Relaxed structures from a DFT study of Fe on Mo's site beside a vacancy of S in free-standing monolayer 2H-MoS2

They can include metastable forms and reference structures, such as a clean host or a free molecule. Learned potentials proposed many of the starting structures, and made any amorphous part.

A slab (FeMo35S71, charge +1, net moment 1 μB), relaxed in rev-vdW-DF2:
107
Lattice="19.0201 0 0 -9.5101 16.4719 0 0 0 19" pbc="T T F"
S 6.336 1.843 7.948
S 12.686 1.843 7.949
S 3.158 1.854 7.905
S 15.864 1.854 7.905
S -1.597 4.548 7.912
S 1.599 4.549 7.912
S 0 7.311 7.942
S -1.588 10.061 7.948
S 1.588 10.061 7.948
S -6.342 12.809 7.927
S -3.172 12.811 7.942
S 0 12.813 7.947
S 3.172 12.811 7.942
S 6.342 12.808 7.928
S 9.51 12.795 7.916
S -7.973 15.565 7.897
S -4.763 15.562 7.923
S -1.587 15.565 7.946
S 1.588 15.565 7.946
S 4.764 15.562 7.925
S 7.973 15.563 7.896
S -0.001 1.706 8.003
S 9.511 1.839 7.959
S 4.758 4.575 7.957
S 7.925 4.579 7.966
S 11.095 4.579 7.966
S 14.262 4.575 7.957
S -3.175 7.309 7.954
S 3.176 7.309 7.954
S 6.343 7.317 7.964
S 9.51 7.318 7.967
S 12.678 7.317 7.963
S -4.76 10.061 7.954
S 4.761 10.061 7.955
S 7.926 10.058 7.953
S 11.095 10.058 7.953
Fe 9.508 16.366 9.329
Mo 3.13 0.02 9.46
Mo 6.324 0.009 9.505
Mo 9.511 0.004 9.518
Mo 12.696 0.009 9.506
Mo 15.891 0.019 9.46
Mo -1.546 2.736 9.455
Mo 1.546 2.736 9.454
Mo 4.737 2.742 9.515
Mo 7.919 2.746 9.528
Mo 11.102 2.746 9.528
Mo 14.285 2.742 9.516
Mo -3.158 5.471 9.519
Mo 0 5.45 9.486
Mo 3.159 5.471 9.519
Mo 6.336 5.489 9.534
Mo 9.51 5.49 9.537
Mo 12.684 5.489 9.533
Mo -1.586 8.224 9.513
Mo 1.586 8.224 9.514
Mo 4.755 8.231 9.527
Mo 7.925 8.237 9.532
Mo 11.095 8.237 9.532
Mo 14.265 8.231 9.527
Mo -3.174 10.983 9.515
Mo 0 10.979 9.513
Mo 3.174 10.982 9.515
Mo 6.35 10.99 9.516
Mo 9.51 10.987 9.513
Mo 12.671 10.99 9.515
Mo -7.939 13.749 9.471
Mo -4.77 13.735 9.497
Mo -1.591 13.731 9.511
Mo 1.591 13.731 9.511
Mo 4.77 13.734 9.498
Mo 7.939 13.749 9.471
S -8.057 15.682 10.934
S 8.056 15.681 10.935
S 3.085 1.829 11.047
S 15.936 1.829 11.049
S 4.802 15.574 11.05
S 6.321 1.825 11.086
S 9.511 1.827 11.093
S 12.701 1.825 11.087
S -1.54 4.513 11.061
S 1.541 4.512 11.061
S 4.742 4.565 11.092
S 7.921 4.571 11.103
S 11.1 4.572 11.103
S 14.279 4.565 11.092
S -3.16 7.306 11.087
S 0 7.287 11.067
S 3.161 7.306 11.088
S 6.337 7.322 11.101
S 9.51 7.323 11.104
S 12.684 7.322 11.101
S -4.76 10.074 11.086
S -1.586 10.061 11.08
S 1.585 10.061 11.08
S 4.76 10.074 11.086
S 7.929 10.079 11.091
S 11.093 10.079 11.091
S -6.365 12.847 11.065
S -3.184 12.822 11.074
S 0 12.815 11.077
S 3.183 12.822 11.075
S 6.365 12.847 11.065
S 9.51 12.844 11.059
S -4.801 15.574 11.05
S -1.599 15.562 11.078
S 1.599 15.561 11.078

A slab (FeMo35S71), relaxed in rev-vdW-DF2:
107
Lattice="19.0201 0 0 -9.5101 16.4719 0 0 0 19" pbc="T T F"
S 3.159 1.847 7.907
S 15.86 1.847 7.909
S -1.594 4.55 7.898
S 1.594 4.55 7.897
S -3.174 7.308 7.947
S 0 7.321 7.925
S 3.174 7.308 7.946
S -1.588 10.066 7.941
S 1.588 10.067 7.941
S -6.337 12.808 7.924
S -3.169 12.813 7.943
S 0 12.817 7.948
S 3.17 12.813 7.943
S 6.337 12.808 7.925
S 9.51 12.795 7.91
S -7.957 15.562 7.89
S -4.756 15.561 7.926
S 4.756 15.561 7.927
S 7.956 15.562 7.89
S 0 1.68 7.981
S 6.338 1.84 7.956
S 9.511 1.838 7.974
S 12.683 1.84 7.957
S 4.758 4.572 7.957
S 7.925 4.575 7.977
S 11.096 4.575 7.977
S 14.263 4.572 7.958
S 6.342 7.314 7.965
S 9.51 7.313 7.973
S 12.678 7.314 7.966
S -4.758 10.06 7.952
S 4.759 10.06 7.952
S 7.924 10.056 7.952
S 11.096 10.056 7.952
S -1.584 15.566 7.955
S 1.585 15.566 7.956
Fe 9.508 16.33 9.295
Mo -1.517 2.746 9.436
Mo 1.517 2.745 9.435
Mo 3.14 0.018 9.46
Mo 6.325 0.006 9.513
Mo 9.51 0.002 9.53
Mo 12.695 0.005 9.515
Mo 15.881 0.018 9.461
Mo 4.734 2.742 9.513
Mo 7.917 2.743 9.541
Mo 11.104 2.743 9.541
Mo 14.286 2.742 9.515
Mo -3.151 5.468 9.51
Mo 0 5.461 9.469
Mo 3.151 5.468 9.509
Mo 6.332 5.488 9.536
Mo 9.51 5.488 9.546
Mo 12.688 5.488 9.538
Mo -4.751 8.229 9.523
Mo -1.584 8.228 9.501
Mo 1.585 8.228 9.501
Mo 4.751 8.229 9.523
Mo 7.923 8.236 9.533
Mo 11.097 8.236 9.534
Mo -6.346 10.99 9.512
Mo -3.172 10.983 9.511
Mo 0 10.98 9.508
Mo 3.172 10.983 9.511
Mo 6.346 10.99 9.513
Mo 9.51 10.988 9.508
Mo -7.936 13.75 9.462
Mo -4.767 13.733 9.498
Mo -1.589 13.731 9.515
Mo 1.589 13.73 9.516
Mo 4.767 13.733 9.499
Mo 7.936 13.75 9.462
S -8.065 15.687 10.915
S 8.066 15.687 10.916
S 3.064 1.838 11.038
S 15.956 1.838 11.039
S 9.51 12.851 11.048
S 6.311 1.823 11.094
S 9.51 1.826 11.105
S 12.709 1.823 11.095
S -1.519 4.512 11.057
S 1.52 4.512 11.056
S 4.729 4.563 11.088
S 7.916 4.573 11.11
S 11.104 4.573 11.11
S 14.291 4.563 11.09
S -3.153 7.302 11.078
S 0 7.292 11.051
S 3.153 7.301 11.078
S 6.331 7.323 11.1
S 9.51 7.326 11.106
S 12.689 7.323 11.101
S -4.757 10.073 11.081
S -1.584 10.059 11.072
S 1.584 10.059 11.073
S 4.757 10.073 11.081
S 7.928 10.083 11.087
S 11.093 10.083 11.087
S -6.367 12.848 11.061
S -3.184 12.819 11.074
S 0 12.811 11.078
S 3.184 12.818 11.075
S 6.368 12.848 11.062
S -4.802 15.571 11.054
S -1.6 15.558 11.086
S 1.599 15.558 11.087
S 4.802 15.571 11.055

A slab (FeMo35S71, charge -1, net moment 1 μB), relaxed in rev-vdW-DF2:
107
Lattice="19.0201 0 0 -9.5101 16.4719 0 0 0 19" pbc="T T F"
S 3.178 1.844 7.9
S 15.845 1.843 7.901
S -1.589 4.546 7.913
S 1.591 4.546 7.913
S 0 7.315 7.944
S -6.33 12.806 7.933
S 3.163 12.805 7.95
S 6.328 12.804 7.933
S 9.51 12.81 7.926
S -7.934 15.555 7.894
S -4.741 15.554 7.92
S 4.741 15.553 7.92
S 7.929 15.551 7.891
S 0.001 1.633 8.016
S 6.343 1.841 7.952
S 9.511 1.837 7.967
S 12.679 1.84 7.952
S 4.758 4.581 7.959
S 7.926 4.581 7.976
S 11.096 4.581 7.976
S 14.264 4.58 7.959
S -3.169 7.308 7.96
S 3.17 7.308 7.96
S 6.34 7.322 7.973
S 9.511 7.323 7.979
S 12.681 7.322 7.973
S -4.754 10.06 7.964
S -1.585 10.06 7.956
S 1.585 10.06 7.956
S 4.754 10.059 7.964
S 7.924 10.066 7.964
S 11.097 10.066 7.965
S -3.164 12.805 7.95
S 0 12.807 7.954
S -1.58 15.558 7.951
S 1.58 15.558 7.951
Fe 9.503 16.253 9.301
Mo -1.537 2.723 9.432
Mo 1.541 2.723 9.432
Mo 3.179 0.031 9.456
Mo 6.335 0.001 9.508
Mo 9.51 -0.001 9.525
Mo 12.686 0 9.508
Mo 15.844 0.028 9.456
Mo 4.743 2.747 9.509
Mo 7.921 2.745 9.534
Mo 11.101 2.744 9.534
Mo 14.28 2.746 9.509
Mo -3.15 5.467 9.519
Mo 0.001 5.46 9.49
Mo 3.151 5.467 9.519
Mo 6.334 5.492 9.539
Mo 9.511 5.492 9.545
Mo 12.687 5.491 9.538
Mo -4.748 8.23 9.535
Mo -1.581 8.225 9.52
Mo 1.582 8.225 9.52
Mo 4.748 8.23 9.535
Mo 7.923 8.242 9.541
Mo 11.098 8.242 9.541
Mo -6.34 10.992 9.524
Mo -3.167 10.98 9.524
Mo 0 10.976 9.522
Mo 3.167 10.979 9.524
Mo 6.34 10.991 9.524
Mo 9.51 10.998 9.519
Mo -4.756 13.732 9.503
Mo -1.585 13.727 9.519
Mo 1.585 13.726 9.519
Mo 4.755 13.731 9.503
Mo -7.918 13.755 9.473
Mo 7.916 13.753 9.472
S -8.034 15.687 10.922
S 8.031 15.681 10.924
S 3.087 1.835 11.042
S 15.936 1.834 11.041
S 6.318 1.823 11.086
S 9.511 1.826 11.098
S 12.704 1.823 11.086
S -1.526 4.493 11.062
S 1.528 4.493 11.062
S 4.734 4.563 11.09
S 7.918 4.572 11.107
S 11.103 4.572 11.107
S 14.288 4.562 11.09
S -3.152 7.296 11.092
S 0 7.286 11.072
S 3.153 7.296 11.092
S 6.333 7.323 11.106
S 9.511 7.328 11.109
S 12.688 7.323 11.106
S -4.754 10.072 11.094
S -1.583 10.057 11.089
S 1.583 10.057 11.089
S 4.754 10.072 11.094
S 7.927 10.089 11.095
S 11.093 10.089 11.095
S -3.177 12.819 11.082
S 0 12.811 11.087
S 3.177 12.818 11.082
S 6.355 12.849 11.071
S -6.356 12.851 11.071
S 9.51 12.867 11.054
S -4.785 15.572 11.056
S -1.595 15.558 11.085
S 1.595 15.558 11.085
S 4.785 15.571 11.056

A slab (FeMo35S71, charge -2, net moment 4 μB), relaxed in rev-vdW-DF2:
107
Lattice="19.0201 0 0 -9.5101 16.4719 0 0 0 19" pbc="T T F"
S 0 1.776 7.9
S 3.177 1.835 7.888
S 15.843 1.834 7.888
S -1.599 4.58 7.887
S 1.599 4.579 7.887
S 0 7.332 7.935
S -6.335 12.802 7.947
S 6.335 12.802 7.947
S -7.93 15.534 7.889
S -4.75 15.548 7.93
S 4.75 15.548 7.93
S 7.93 15.534 7.889
S 6.34 1.835 7.951
S 9.51 1.833 7.968
S 12.68 1.835 7.951
S 4.758 4.581 7.953
S 7.925 4.579 7.976
S 11.095 4.579 7.976
S 14.262 4.581 7.953
S -3.172 7.323 7.954
S 3.172 7.323 7.954
S 6.34 7.324 7.977
S 9.51 7.324 7.985
S 12.68 7.324 7.977
S -4.753 10.063 7.969
S -1.585 10.068 7.958
S 1.585 10.068 7.958
S 4.753 10.063 7.969
S 7.924 10.067 7.978
S 11.096 10.067 7.978
S -3.166 12.805 7.957
S 0 12.809 7.958
S 3.166 12.805 7.957
S 9.51 12.807 7.954
S -1.582 15.554 7.954
S 1.582 15.554 7.954
Fe 0 0.12 9.396
Mo -1.541 2.743 9.393
Mo 1.541 2.743 9.393
Mo 3.156 0.019 9.457
Mo 15.864 0.018 9.457
Mo 4.734 2.745 9.501
Mo 7.918 2.742 9.533
Mo 11.102 2.742 9.533
Mo 14.286 2.745 9.501
Mo -3.153 5.48 9.506
Mo 0 5.473 9.469
Mo 3.153 5.48 9.506
Mo 6.331 5.489 9.536
Mo 9.51 5.49 9.547
Mo 12.689 5.489 9.536
Mo -4.745 8.232 9.537
Mo -1.581 8.231 9.517
Mo 1.581 8.231 9.516
Mo 4.745 8.232 9.537
Mo 7.921 8.239 9.548
Mo 11.099 8.239 9.548
Mo -6.33 10.987 9.536
Mo -3.165 10.98 9.53
Mo 0 10.979 9.525
Mo 3.165 10.98 9.53
Mo 6.33 10.987 9.536
Mo 9.51 10.99 9.539
Mo -7.924 13.722 9.501
Mo -4.755 13.727 9.513
Mo -1.584 13.725 9.524
Mo 1.584 13.725 9.524
Mo 4.755 13.727 9.513
Mo 7.924 13.721 9.501
Mo -3.175 16.47 9.51
Mo 0 16.469 9.526
Mo 3.175 16.47 9.51
S 3.068 1.83 11.025
S 15.953 1.83 11.024
S -1.529 4.497 11.035
S 1.529 4.497 11.035
S -7.997 15.654 10.979
S 7.997 15.653 10.979
S 6.307 1.825 11.082
S 9.51 1.824 11.096
S 12.713 1.824 11.082
S 4.725 4.561 11.082
S 7.915 4.569 11.105
S 11.105 4.568 11.105
S 14.295 4.561 11.082
S -3.149 7.298 11.09
S 0 7.286 11.065
S 3.149 7.298 11.09
S 6.328 7.318 11.107
S 9.51 7.323 11.113
S 12.692 7.318 11.107
S -4.746 10.068 11.102
S -1.58 10.057 11.092
S 1.58 10.056 11.092
S 4.746 10.068 11.102
S 7.92 10.08 11.107
S 11.1 10.08 11.107
S -6.346 12.836 11.089
S -3.174 12.818 11.089
S 0 12.811 11.092
S 3.174 12.818 11.089
S 6.346 12.836 11.089
S 9.51 12.848 11.083
S -4.793 15.577 11.054
S -1.596 15.558 11.087
S 1.596 15.558 11.087
S 4.793 15.576 11.054
